Relaxed point defects in GeSi4ClH2 (C2/m)

Each is one defect in a periodic cell, named by the atoms that it adds and removes. Nearby atoms may have rearranged, and its site needn't be the most stable one. Unless it was free, the lattice is the bulk crystal's, which may come from another functional.

Ge in place of one Si atom (Cl6Ge7H12Si23, charge -4), relaxed in r2SCAN+rVV10:
48
Lattice="0.4606 -3.8835 -9.3881 -8.4995 -5.8252 -0.1276 -8.4995 5.8252 -0.1276" pbc="T T T"
Si -12.989 -5.899 -9.544
Si -12.897 -1.905 -9.395
Ge -3.427 -3.577 -8.451
Ge -8.364 -5.925 -8.362
Ge -8.356 -2.047 -8.434
Ge -8.487 2.036 -8.391
Si -10.039 -7.731 -8.164
Si -9.753 -3.97 -8.218
Si -9.653 -0.077 -8.206
Si -13.845 -1.883 -7.241
Si -5.378 0.006 -7.226
Si -15.14 -3.838 -7.023
Si -5.17 -3.812 -6.854
Si -6.553 -5.702 -6.831
Si -6.613 -1.963 -6.83
H -12.73 -1.946 -6.251
H -4.215 0.022 -6.289
Cl -10.487 -3.872 -6.238
Cl -10.341 -0.08 -6.189
Cl -1.672 -1.834 -5.859
H -4.422 -3.723 -5.558
H -7.179 -5.779 -5.472
H -7.322 -1.899 -5.521
H -7.228 1.956 -5.527
H -9.341 -5.787 -4.116
H -9.386 1.9 -4.134
H -9.452 -2.124 -4.04
H -12.109 -4.111 -3.946
Cl -6.235 -0.001 -3.744
Cl -14.532 -1.912 -3.578
H -12.297 -0.081 -3.419
Cl -5.88 -3.836 -3.334
H -3.757 -1.881 -3.213
Si -9.909 -5.794 -2.738
Si -9.912 1.868 -2.739
Si -11.414 -3.99 -2.622
Si -9.99 -2.119 -2.641
Si -11.173 -0.093 -2.44
Si -2.627 -1.952 -2.239
Si -6.338 0.063 -1.584
Si -6.801 3.951 -1.465
Si -6.685 -3.761 -1.384
Ge -8.064 -5.709 -1.257
Ge -8.03 -1.77 -1.277
Ge -7.989 1.858 -1.325
Si -4.594 1.628 -0.899
Si -12.088 -0.066 -0.276
Si -3.53 -1.898 -0.057

Ge in place of one Si atom (Cl6Ge7H12Si23, charge -3, atomic moments summing to 0.4 μB), relaxed in r2SCAN+rVV10:
48
Lattice="0.4606 -3.8835 -9.3881 -8.4995 -5.8252 -0.1276 -8.4995 5.8252 -0.1276" pbc="T T T"
Si -12.988 -5.923 -9.525
Si -12.883 -1.928 -9.386
Ge -3.468 -3.601 -8.469
Ge -8.413 -5.946 -8.375
Ge -8.413 -2.054 -8.412
Ge -8.497 1.995 -8.376
Si -9.795 -3.994 -8.217
Si -9.7 -0.089 -8.185
Si -1.557 -1.974 -7.995
Si -13.851 -1.916 -7.24
Si -5.394 -0.032 -7.214
Si -5.244 -3.847 -6.893
Si -6.644 1.954 -6.884
Si -6.599 -5.765 -6.826
Si -6.657 -1.983 -6.823
Cl -10.549 -3.911 -6.254
H -4.252 -0.051 -6.252
H -12.754 -1.967 -6.232
Cl -10.426 -0.067 -6.195
Cl -1.67 -1.851 -5.845
H -4.494 -3.787 -5.598
H -7.198 -5.828 -5.456
H -7.337 -1.913 -5.499
H -7.222 1.934 -5.512
H -9.29 -5.791 -4.124
H -9.372 -2.055 -4.089
H -9.341 1.921 -4.137
H -12.016 -3.974 -3.93
Cl -6.238 0 -3.707
Cl -14.503 -1.896 -3.554
H -12.237 -0.054 -3.463
Cl -5.853 -3.847 -3.331
H -3.753 -1.854 -3.247
Si -9.876 -5.782 -2.755
Si -9.893 1.919 -2.754
Si -9.889 -2.039 -2.683
Si -11.312 -3.935 -2.606
Si -11.137 -0.059 -2.458
Si -2.629 -1.921 -2.268
Si -6.397 0.178 -1.584
Si -6.782 3.994 -1.458
Si -6.655 -3.773 -1.389
Ge -8.022 1.944 -1.289
Ge -8.064 -5.694 -1.235
Ge -7.96 -1.769 -1.242
Si -4.54 1.621 -0.923
Si -12.1 -0.083 -0.312
Si -3.526 -1.916 -0.084

Ge in place of one H atom (Cl6Ge7H11Si24, charge -1), loosely relaxed in r2SCAN+rVV10:
48
Lattice="0.4606 -3.8835 -9.3881 -8.4995 -5.8252 -0.1276 -8.4995 5.8252 -0.1276" pbc="T T T"
Si -13.001 -1.923 -9.396
Si -12.983 -5.729 -9.344
Si -4.436 -3.869 -9.191
Ge -8.547 -5.784 -8.407
Ge -8.451 -1.901 -8.441
Ge -8.607 1.975 -8.432
Si -9.94 -7.714 -8.221
Si -9.871 -3.809 -8.233
Si -9.91 -0.016 -8.236
Si -14.058 -1.982 -7.246
Si -5.448 -3.858 -7.059
Si -5.53 0.121 -7.083
Si -6.765 -5.803 -6.821
Si -6.724 -1.897 -6.797
Si -6.964 1.975 -6.734
Cl -10.663 -3.817 -6.298
Cl -10.79 -0.054 -6.343
H -12.977 -2.003 -6.22
Cl -2.252 -1.87 -6.169
H -4.411 -3.882 -5.992
H -4.463 0.172 -6.044
H -7.388 -5.811 -5.464
H -7.329 -1.917 -5.435
H -8.085 0.197 -4.537
Ge -7.603 1.698 -4.347
H -9.327 -5.738 -4.238
H -9.255 -1.944 -4.193
H -12.129 0.159 -3.582
H -12.236 -3.779 -3.543
H -3.611 -2.072 -3.481
Cl -5.957 -3.832 -3.384
Cl -14.165 -1.559 -3.38
Cl -5.465 -0.285 -3.113
Si -9.681 2.019 -3.006
Si -9.895 -5.775 -2.858
Si -9.852 -1.87 -2.828
Si -11.053 0.146 -2.557
Si -11.161 -3.811 -2.511
Si -2.574 -1.973 -2.424
Si -6.723 -3.849 -1.444
Si -6.614 0.008 -1.39
Si -6.651 3.993 -1.434
Ge -8.112 -5.777 -1.276
Ge -8.059 -1.887 -1.255
Ge -7.968 1.989 -1.349
Si -12.096 0.062 -0.406
Si -3.616 -1.94 -0.281
Si -3.672 2.01 -0.236

Ge in place of one H atom (Cl6Ge7H11Si24, charge -3), relaxed in r2SCAN+rVV10:
48
Lattice="0.4606 -3.8835 -9.3881 -8.4995 -5.8252 -0.1276 -8.4995 5.8252 -0.1276" pbc="T T T"
Si -12.935 -1.899 -9.542
Si -13.004 -5.787 -9.423
Si -4.611 -3.905 -9.429
Ge -8.578 -5.814 -8.434
Ge -8.685 1.887 -8.345
Si -9.943 -7.737 -8.212
Si -9.909 -3.826 -8.245
Ge -8.723 -1.737 -8.228
Si -10.33 0.197 -7.881
Si -13.944 -1.923 -7.414
Si -5.293 -3.936 -7.219
Si -5.524 0.022 -7.149
Si -6.694 -5.779 -6.974
Si -6.685 -2.033 -6.911
Si -6.781 2.009 -6.909
H -12.885 -1.914 -6.363
Cl -10.782 -3.909 -6.325
Cl -2.01 -1.656 -6.074
H -4.423 0.055 -6.146
Ge -3.335 -4.801 -5.968
H -7.23 -5.851 -5.579
H -7.109 -2.123 -5.488
Cl -9.008 -0.079 -5.474
H -7.225 2.165 -5.498
H -9.284 -5.685 -4.157
H -9.306 -2.278 -4.172
H -9.117 2.157 -4.129
H -3.745 -1.884 -3.56
H -12.172 -0.068 -3.636
Cl -6.007 -4.02 -3.455
H -12.295 -3.933 -3.456
Cl -14.525 -1.93 -3.49
Cl -6.084 0.126 -3.474
Si -9.881 2.011 -2.869
Si -9.89 -5.807 -2.798
Si -9.882 -2.031 -2.829
Si -11.083 -0.013 -2.613
Si -2.719 -1.914 -2.475
Si -11.218 -3.9 -2.425
Si -6.732 -3.911 -1.476
Si -6.855 0.071 -1.515
Si -6.782 3.884 -1.399
Ge -8.095 -1.951 -1.286
Ge -8.14 -5.816 -1.184
Ge -8.234 2.005 -1.132
Si -12.096 0.006 -0.448
Si -3.627 -1.858 -0.318
Si -3.722 1.91 -0.177

Ge in place of one H atom (Cl6Ge7H11Si24, charge -2, atomic moments summing to 0.4 μB), loosely relaxed in r2SCAN+rVV10:
48
Lattice="0.4606 -3.8835 -9.3881 -8.4995 -5.8252 -0.1276 -8.4995 5.8252 -0.1276" pbc="T T T"
Si -12.951 -1.9 -9.528
Si -13.026 -5.792 -9.415
Si -4.564 -3.912 -9.408
Ge -8.576 -5.785 -8.45
Ge -8.673 1.919 -8.365
Ge -8.693 -1.782 -8.258
Si -9.946 -7.717 -8.223
Si -9.933 -3.83 -8.221
Si -10.228 0.148 -7.894
Si -13.974 -1.931 -7.408
Si -5.318 -3.938 -7.211
Si -5.544 0.011 -7.138
Si -6.728 -5.791 -6.954
Si -6.709 -2.037 -6.865
Si -6.805 1.992 -6.878
H -12.901 -1.896 -6.368
Cl -10.784 -3.918 -6.302
Cl -2.106 -1.729 -6.105
H -4.438 0.049 -6.142
Ge -3.287 -4.824 -5.962
H -7.278 -5.851 -5.566
Cl -8.961 -0.06 -5.541
H -7.246 2.176 -5.472
H -7.141 -2.143 -5.448
H -9.28 -5.695 -4.178
H -9.298 -2.229 -4.185
H -9.137 2.117 -4.143
H -3.739 -1.881 -3.552
H -12.214 -0.075 -3.568
H -12.275 -3.88 -3.488
Cl -14.525 -1.923 -3.505
Cl -6.061 0.129 -3.474
Cl -5.979 -3.993 -3.446
Si -9.881 2.001 -2.866
Si -9.891 -5.802 -2.821
Si -9.865 -2.007 -2.834
Si -11.099 -0.015 -2.583
Si -11.203 -3.884 -2.453
Si -2.708 -1.916 -2.474
Si -6.727 -3.895 -1.486
Si -6.799 0.08 -1.513
Si -6.78 3.896 -1.423
Ge -8.072 -1.928 -1.291
Ge -8.139 -5.805 -1.207
Ge -8.211 1.997 -1.151
Si -12.122 0.006 -0.424
Si -3.603 -1.889 -0.311
Si -3.718 1.933 -0.208

Ge in place of one Cl atom (Cl5Ge7H12Si24, charge +1), loosely relaxed in r2SCAN+rVV10:
48
Lattice="0.4606 -3.8835 -9.3881 -8.4995 -5.8252 -0.1276 -8.4995 5.8252 -0.1276" pbc="T T T"
Si -12.976 -5.807 -9.494
Si -12.92 -1.966 -9.44
Si -4.425 -3.888 -9.278
Ge -8.4 -5.807 -8.474
Ge -8.562 1.904 -8.377
Si -9.811 -7.713 -8.306
Ge -8.579 -2.023 -8.25
Si -9.924 -0.044 -8.147
Si -9.961 -4.042 -8.043
Si -13.89 -1.971 -7.285
Si -5.49 0.038 -7.252
Si -5.372 -3.872 -7.111
Si -6.653 -5.833 -6.833
Si -6.685 -1.955 -6.763
Si -6.747 1.967 -6.842
H -12.791 -2.097 -6.274
Cl -10.76 0.007 -6.239
H -4.291 0.264 -6.234
H -4.272 -3.834 -6.108
Cl -2.1 -1.599 -6.148
Ge -11.033 -4.967 -5.849
H -7.321 -5.85 -5.498
H -7.293 1.919 -5.456
H -7.183 -1.894 -5.359
H -9.239 -1.98 -4.256
H -9.162 -5.753 -4.176
H -9.137 1.935 -4.15
Cl -14.598 -1.993 -3.555
H -12.229 -3.757 -3.5
H -12.218 -0.064 -3.515
Cl -5.883 -3.982 -3.423
H -3.71 -1.973 -3.428
Cl -5.814 0.125 -3.389
Si -9.778 -1.933 -2.861
Si -9.85 -5.794 -2.832
Si -9.809 1.927 -2.815
Si -11.113 -3.833 -2.512
Si -11.097 -0.018 -2.535
Si -2.607 -1.953 -2.426
Si -6.639 -3.913 -1.489
Si -6.627 0.034 -1.47
Si -6.769 3.861 -1.459
Ge -7.951 -1.932 -1.338
Ge -8.069 -5.804 -1.23
Ge -8.099 1.889 -1.149
Si -12.063 -0.029 -0.372
Si -3.583 -1.952 -0.261
Si -3.611 1.957 -0.243

Ge in place of one Cl atom (Cl5Ge7H12Si24, charge +3), loosely relaxed in r2SCAN+rVV10:
48
Lattice="0.4606 -3.8835 -9.3881 -8.4995 -5.8252 -0.1276 -8.4995 5.8252 -0.1276" pbc="T T T"
Si -12.929 -5.774 -9.461
Si -12.944 -1.964 -9.469
Si -4.433 -3.897 -9.232
Ge -8.468 -5.824 -8.278
Ge -8.466 -1.911 -8.259
Ge -8.666 1.919 -8.335
Si -9.922 -7.7 -8.142
Si -9.899 -3.863 -8.095
Si -9.968 -0.08 -8.135
Si -14.015 -2.014 -7.381
Si -5.493 0.087 -7.239
Si -5.321 -3.872 -7.033
Si -6.84 1.943 -6.799
Si -6.617 -5.81 -6.688
Si -6.612 -1.938 -6.674
H -12.679 -5.135 -6.395
H -12.704 -2.607 -6.399
Cl -10.914 -0.281 -6.282
Ge -11.551 -3.855 -6.175
Cl -2.388 -1.701 -6.173
H -4.222 -3.884 -6.032
H -7.3 1.932 -5.383
H -7.218 -5.909 -5.332
H -7.179 -1.838 -5.304
H -11.458 -3.861 -4.557
H -9.169 -5.79 -4.22
H -9.146 -1.992 -4.207
H -9.122 1.957 -4.181
H -12.242 -0.008 -3.55
Cl -6.011 -3.914 -3.371
Cl -14.406 -2.001 -3.446
H -3.747 -1.999 -3.443
Cl -5.774 0.123 -3.299
Si -9.825 -5.904 -2.883
Si -9.767 -1.873 -2.854
Si -9.796 1.942 -2.848
Si -11.115 0.025 -2.58
Si -10.846 -3.882 -2.367
Si -2.653 -1.991 -2.434
Si -6.744 -3.886 -1.443
Si -6.643 0.055 -1.412
Si -6.743 3.864 -1.421
Ge -8.115 -5.812 -1.171
Ge -8.029 -1.895 -1.179
Ge -8.093 1.918 -1.177
Si -12.033 0.012 -0.403
Si -3.605 -1.955 -0.267
Si -3.624 1.947 -0.261

Ge in place of one Cl atom (Cl5Ge7H12Si24, charge -1), loosely relaxed in r2SCAN+rVV10:
48
Lattice="0.4606 -3.8835 -9.3881 -8.4995 -5.8252 -0.1276 -8.4995 5.8252 -0.1276" pbc="T T T"
Si -12.95 -2.018 -9.492
Si -13.002 -5.869 -9.367
Si -4.452 -3.921 -9.285
Ge -8.559 -2.024 -8.423
Ge -8.494 1.91 -8.427
Ge -8.563 -5.807 -8.294
Si -9.875 -0.038 -8.25
Si -9.873 -7.803 -8.141
Si -10.041 -3.857 -8.081
Si -13.941 -2.114 -7.356
Si -5.458 -3.899 -7.144
Si -5.232 -0.098 -6.982
Si -6.733 -1.92 -6.906
Si -6.688 1.736 -6.878
Si -6.645 -5.91 -6.811
H -12.627 -2.295 -6.41
Cl -10.684 0.04 -6.316
H -12.074 -4.859 -6.112
H -4.358 -3.847 -6.141
Cl -2.102 -1.99 -6.055
Ge -11.194 -3.473 -5.927
H -7.345 -1.991 -5.542
H -7.326 1.871 -5.532
H -7.186 -5.945 -5.423
H -9.305 -5.779 -4.232
H -9.234 1.897 -4.22
H -9.128 -2.031 -4.129
Cl -14.433 -1.995 -3.571
H -12.188 -0.031 -3.61
H -12.309 -3.922 -3.36
Cl -5.996 -3.819 -3.428
H -3.709 -1.997 -3.448
Cl -5.927 -0.07 -3.397
Si -9.858 -5.844 -2.844
Si -9.823 -1.985 -2.808
Si -9.821 1.896 -2.848
Si -11.128 -0.047 -2.563
Si -11.137 -3.911 -2.448
Si -2.627 -1.989 -2.426
Si -6.723 -3.88 -1.467
Si -6.662 3.845 -1.467
Si -6.682 -0.018 -1.448
Ge -8.04 -5.855 -1.289
Ge -8.053 1.922 -1.259
Ge -8.083 -1.931 -1.164
Si -12.108 -0.09 -0.41
Si -3.614 -1.986 -0.271
Si -3.603 1.92 -0.167

Ge in place of one Cl atom (Cl5Ge7H12Si24, charge -3), loosely relaxed in r2SCAN+rVV10:
48
Lattice="0.4606 -3.8835 -9.3881 -8.4995 -5.8252 -0.1276 -8.4995 5.8252 -0.1276" pbc="T T T"
Si -13.008 -5.846 -9.387
Si -13.036 -1.936 -9.412
Si -4.484 -3.854 -9.323
Ge -8.65 -5.722 -8.382
Ge -8.662 -2.029 -8.417
Ge -8.489 1.942 -8.376
Si -9.908 0.016 -8.255
Si -9.885 -7.772 -8.22
Si -10.136 -3.878 -8.05
Si -5.564 -3.862 -7.211
Si -13.785 -1.919 -7.176
Si -6.747 -5.908 -6.955
Si -6.775 -1.835 -6.973
Si -5.273 -0.038 -7.023
Si -6.6 1.929 -6.913
Cl -10.674 0.055 -6.296
H -4.463 -3.832 -6.204
Cl -2.12 -2.016 -6.123
H -11.884 -5.089 -6.04
H -11.896 -2.761 -5.941
Ge -10.8 -3.923 -5.72
H -7.315 -5.839 -5.571
H -7.355 -1.912 -5.593
H -7.246 1.934 -5.56
H -9.142 -5.984 -4.165
H -9.183 -1.779 -4.19
H -9.318 1.935 -4.216
Cl -14.506 -1.947 -3.589
H -12.222 0.025 -3.58
Cl -6.081 -3.849 -3.497
H -12.305 -3.897 -3.448
H -3.699 -1.932 -3.44
Cl -5.978 -0.006 -3.425
Si -9.843 -1.898 -2.861
Si -9.805 -5.849 -2.841
Si -9.866 1.933 -2.83
Si -11.086 -3.886 -2.599
Si -11.184 0.004 -2.507
Si -2.643 -1.936 -2.387
Si -6.715 -3.846 -1.471
Si -6.73 0.011 -1.462
Si -6.681 3.873 -1.452
Ge -8.043 -5.822 -1.229
Ge -8.115 -1.921 -1.214
Ge -8.098 1.959 -1.24
Si -12.191 -0.001 -0.372
Si -3.671 -1.945 -0.259
Si -3.594 1.957 -0.271

Ge in place of one Cl atom (Cl5Ge7H12Si24, charge +2, atomic moments summing to 0.5 μB), loosely relaxed in r2SCAN+rVV10:
48
Lattice="0.4606 -3.8835 -9.3881 -8.4995 -5.8252 -0.1276 -8.4995 5.8252 -0.1276" pbc="T T T"
Si -12.925 -5.794 -9.475
Si -12.93 -1.964 -9.494
Si -4.411 -3.887 -9.268
Ge -8.646 1.932 -8.359
Ge -8.447 -5.836 -8.319
Ge -8.455 -1.911 -8.276
Si -9.916 -7.702 -8.168
Si -9.873 -3.876 -8.172
Si -9.943 -0.063 -8.147
Si -13.948 -2.027 -7.378
Si -5.438 0.108 -7.226
Si -5.314 -3.873 -7.076
Si -6.821 1.954 -6.836
Si -6.593 -5.825 -6.738
Si -6.586 -1.923 -6.718
H -12.722 -5.22 -6.362
H -12.73 -2.524 -6.386
Cl -10.849 -0.231 -6.268
Cl -2.327 -1.71 -6.166
Ge -11.412 -3.858 -6.084
H -4.204 -3.883 -6.085
H -7.178 -5.906 -5.372
H -7.274 1.953 -5.417
H -7.141 -1.847 -5.339
H -9.159 -5.808 -4.204
H -9.122 -1.987 -4.2
H -9.092 1.97 -4.169
H -12.148 -3.844 -3.608
H -12.189 -0.011 -3.586
Cl -14.477 -1.968 -3.503
Cl -5.998 -3.919 -3.403
H -3.723 -1.999 -3.426
Cl -5.861 0.063 -3.36
Si -9.824 -5.841 -2.863
Si -9.764 -1.937 -2.848
Si -9.776 1.949 -2.842
Si -11.066 0.001 -2.607
Si -11.064 -3.874 -2.542
Si -2.61 -1.963 -2.436
Si -6.722 -3.903 -1.462
Si -6.639 0.019 -1.433
Si -6.729 3.889 -1.44
Ge -8.109 -5.822 -1.201
Ge -8.017 -1.913 -1.22
Ge -8.053 1.915 -1.184
Si -12.044 0.002 -0.443
Si -3.586 -1.956 -0.277
Si -3.604 1.953 -0.281

Ge in place of one Cl atom (Cl5Ge7H12Si24, charge -2, atomic moments summing to 0.4 μB), loosely relaxed in r2SCAN+rVV10:
48
Lattice="0.4606 -3.8835 -9.3881 -8.4995 -5.8252 -0.1276 -8.4995 5.8252 -0.1276" pbc="T T T"
Si -12.966 -2.006 -9.474
Si -13.002 -5.87 -9.368
Si -4.458 -3.909 -9.291
Ge -8.605 -2.051 -8.422
Ge -8.493 1.911 -8.413
Ge -8.6 -5.771 -8.301
Si -9.879 -0.032 -8.254
Si -9.868 -7.795 -8.15
Si -10.099 -3.873 -8.05
Si -13.902 -2.055 -7.313
Si -5.493 -3.896 -7.162
Si -5.234 -0.097 -6.985
Si -6.683 -5.918 -6.86
Si -6.748 -1.899 -6.942
Si -6.659 1.782 -6.895
H -12.548 -2.366 -6.413
Cl -10.681 0.044 -6.313
H -4.394 -3.853 -6.156
H -12.067 -4.864 -6.094
Cl -2.082 -2.022 -6.053
Ge -11.11 -3.553 -5.867
H -7.346 -1.973 -5.57
H -7.207 -5.932 -5.463
H -7.308 1.884 -5.549
H -9.276 -5.822 -4.217
H -9.242 1.896 -4.212
H -9.094 -1.969 -4.125
Cl -14.453 -1.997 -3.576
H -12.18 -0.038 -3.612
H -12.315 -3.925 -3.358
Cl -6.008 -3.847 -3.448
H -3.696 -1.991 -3.443
Cl -5.94 -0.071 -3.401
Si -9.843 -5.847 -2.838
Si -9.81 -1.974 -2.819
Si -9.826 1.892 -2.839
Si -11.122 -3.906 -2.476
Si -11.135 -0.05 -2.548
Si -2.621 -1.983 -2.412
Si -6.712 -3.877 -1.461
Si -6.664 3.84 -1.458
Si -6.694 -0.026 -1.444
Ge -8.034 -5.853 -1.272
Ge -8.09 -1.944 -1.156
Ge -8.062 1.919 -1.246
Si -12.124 -0.077 -0.4
Si -3.627 -1.982 -0.268
Si -3.595 1.925 -0.182

Si in place of one H atom (Cl6Ge6H11Si25, charge +1), relaxed in r2SCAN+rVV10:
48
Lattice="0.4606 -3.8835 -9.3881 -8.4995 -5.8252 -0.1276 -8.4995 5.8252 -0.1276" pbc="T T T"
Si -12.974 -5.826 -9.434
Si -12.958 -1.948 -9.441
Si -4.466 -3.866 -9.29
Ge -8.502 -1.966 -8.375
Ge -8.483 1.933 -8.435
Si -9.855 -7.78 -8.325
Ge -8.514 -5.794 -8.338
Si -9.865 0.003 -8.312
Si -9.915 -3.877 -8.167
Si -13.935 -1.947 -7.283
Si -5.331 -3.889 -7.091
Si -5.431 -0.002 -7.141
Si -6.686 -5.817 -6.795
Si -6.682 -1.964 -6.806
Si -6.726 1.936 -6.83
H -12.836 -1.963 -6.278
Cl -10.741 0.075 -6.293
Cl -10.693 -3.865 -6.238
Cl -2.221 -2.094 -6.165
H -4.33 0.019 -6.137
H -7.344 1.947 -5.474
H -7.252 -5.837 -5.416
H -7.301 -1.949 -5.449
Si -3.59 -3.911 -5.339
H -9.224 -5.826 -4.237
H -9.175 -1.924 -4.179
H -9.221 1.934 -4.214
H -12.209 -3.875 -3.604
Cl -14.428 -1.988 -3.551
H -12.278 -0.111 -3.495
Cl -6.041 -3.834 -3.444
H -3.765 -1.821 -3.434
Cl -5.965 0.012 -3.383
Si -9.822 -5.813 -2.869
Si -9.914 1.943 -2.89
Si -9.814 -1.942 -2.83
Si -11.125 -3.88 -2.584
Si -11.141 -0.032 -2.527
Si -2.649 -1.904 -2.445
Si -6.704 -3.867 -1.453
Si -6.692 3.865 -1.49
Si -6.725 0.03 -1.445
Ge -8.035 -5.832 -1.298
Ge -8.117 1.962 -1.274
Ge -8.068 -1.925 -1.211
Si -12.108 -0.008 -0.368
Si -3.634 -1.937 -0.293
Si -3.621 1.95 -0.306

Si in place of one H atom (Cl6Ge6H11Si25, charge +3), loosely relaxed in r2SCAN+rVV10:
48
Lattice="0.4606 -3.8835 -9.3881 -8.4995 -5.8252 -0.1276 -8.4995 5.8252 -0.1276" pbc="T T T"
Si -12.892 -5.836 -9.51
Si -12.916 -1.947 -9.457
Si -4.399 -3.871 -9.362
Ge -8.485 -5.826 -8.405
Ge -8.52 1.951 -8.403
Si -9.865 -7.748 -8.177
Ge -8.605 -1.955 -8.173
Si -9.909 -3.937 -8.147
Si -9.897 0.031 -8.122
Si -13.853 -1.883 -7.27
Si -5.386 -3.878 -7.19
Si -5.386 -0.049 -7.191
Si -15.113 -3.872 -7.076
Si -6.689 -5.801 -6.851
Si -6.684 -1.969 -6.789
Cl -10.761 -4.014 -6.266
H -12.757 -1.925 -6.263
H -4.249 -3.851 -6.231
H -4.258 -0.04 -6.221
Cl -10.668 0.14 -6.2
Cl -2.105 -1.957 -6.115
H -7.268 -5.78 -5.478
H -7.138 -1.97 -5.37
Si -7.232 1.942 -4.64
H -9.149 -5.832 -4.256
H -9.175 -1.947 -4.291
H -8.717 1.923 -4.052
Cl -14.865 -2.193 -3.773
H -12.246 -3.888 -3.572
H -12.223 0.007 -3.603
Cl -6.308 0.28 -3.639
Cl -5.856 -3.892 -3.436
H -3.726 -1.961 -3.449
Si -9.792 -5.798 -2.912
Si -9.791 -1.979 -2.934
Si -11.116 -3.887 -2.596
Si -11.119 -0.08 -2.607
Si -9.919 1.932 -2.599
Si -2.615 -1.884 -2.46
Si -6.614 -3.874 -1.511
Ge -8.057 -5.755 -1.283
Ge -8.068 -2 -1.296
Si -6.803 0.005 -1.282
Si -6.816 3.871 -1.283
Ge -8.148 1.936 -1.032
Si -12.058 0.013 -0.402
Si -3.538 1.934 -0.289
Si -3.559 -1.955 -0.249

Si in place of one H atom (Cl6Ge6H11Si25, charge -1), loosely relaxed in r2SCAN+rVV10:
48
Lattice="0.4606 -3.8835 -9.3881 -8.4995 -5.8252 -0.1276 -8.4995 5.8252 -0.1276" pbc="T T T"
Si -12.983 -5.725 -9.363
Si -13.011 -1.932 -9.4
Si -4.435 -3.875 -9.225
Ge -8.438 -1.907 -8.506
Ge -8.543 -5.781 -8.434
Ge -8.597 1.968 -8.431
Si -9.866 -3.804 -8.258
Si -9.898 -0.028 -8.261
Si -9.93 -7.716 -8.239
Si -14.067 -1.995 -7.24
Si -5.446 -3.864 -7.085
Si -5.529 0.12 -7.092
Si -6.769 -5.806 -6.84
Si -6.729 -1.901 -6.837
Si -6.978 1.96 -6.688
Cl -10.767 -0.071 -6.363
Cl -10.65 -3.815 -6.319
H -12.977 -1.999 -6.225
Cl -2.231 -1.866 -6.18
H -4.451 0.153 -6.064
H -4.403 -3.888 -6.023
H -7.4 -5.805 -5.486
H -7.357 -1.914 -5.482
H -8.032 0.246 -4.414
Si -7.635 1.72 -4.355
H -9.306 -5.727 -4.232
H -9.251 -1.943 -4.218
H -12.232 -3.779 -3.557
H -12.131 0.157 -3.614
H -3.607 -2.069 -3.501
Cl -5.951 -3.839 -3.405
Cl -14.145 -1.56 -3.405
Cl -5.452 -0.276 -3.162
Si -9.668 2.015 -3.07
Si -9.89 -5.769 -2.858
Si -9.849 -1.868 -2.853
Si -11.054 0.148 -2.59
Si -11.16 -3.805 -2.523
Si -2.564 -1.977 -2.448
Si -6.719 -3.852 -1.465
Si -6.639 3.991 -1.469
Si -6.599 0.001 -1.438
Ge -7.939 1.986 -1.431
Ge -8.102 -5.783 -1.279
Ge -8.053 -1.888 -1.283
Si -12.093 0.067 -0.43
Si -3.615 -1.955 -0.298
Si -3.67 2.008 -0.245

Si in place of one H atom (Cl6Ge6H11Si25, charge -3), loosely relaxed in r2SCAN+rVV10:
48
Lattice="0.4606 -3.8835 -9.3881 -8.4995 -5.8252 -0.1276 -8.4995 5.8252 -0.1276" pbc="T T T"
Si -12.964 -1.903 -9.426
Si -13.099 -5.818 -9.26
Si -4.444 -3.899 -9.206
Ge -8.295 -1.877 -8.701
Ge -8.575 -5.747 -8.401
Ge -8.58 1.95 -8.313
Si -9.928 -7.72 -8.204
Si -9.822 -3.685 -8.214
Si -9.839 -0.104 -8.2
Si -13.997 -1.949 -7.314
Si -5.479 -3.841 -7.064
Si -5.574 0.033 -7.002
Si -6.759 -5.81 -6.842
Si -6.835 -1.928 -6.772
Si -6.818 2.031 -6.69
H -12.91 -1.953 -6.295
Cl -10.845 -0.071 -6.335
Cl -10.492 -3.807 -6.2
Cl -2.284 -1.859 -6.154
H -4.43 -3.901 -6.01
H -4.465 0.103 -6.007
H -7.388 -5.851 -5.487
H -7.475 -2.066 -5.425
H -8.194 0.374 -4.818
Si -7.998 1.859 -4.59
H -9.212 -5.627 -4.135
H -9.327 -1.847 -4.148
H -12.207 -3.803 -3.504
H -3.6 -2.009 -3.453
Cl -6.027 -3.862 -3.396
H -12.178 0.12 -3.375
Cl -14.106 -1.488 -3.336
Cl -5.475 -0.364 -3.208
Si -9.87 1.949 -3.016
Si -9.852 -5.76 -2.791
Si -9.875 -1.844 -2.761
Si -11.147 -3.807 -2.456
Si -2.552 -1.935 -2.407
Si -11.11 0.121 -2.343
Ge -7.694 1.912 -2.186
Si -6.729 -3.896 -1.417
Si -6.598 -0.043 -1.447
Si -6.689 3.908 -1.43
Ge -8.1 -5.831 -1.174
Ge -8.048 -1.915 -1.238
Si -3.535 -1.927 -0.262
Si -12.161 -0.013 -0.251
Si -3.686 1.995 -0.196
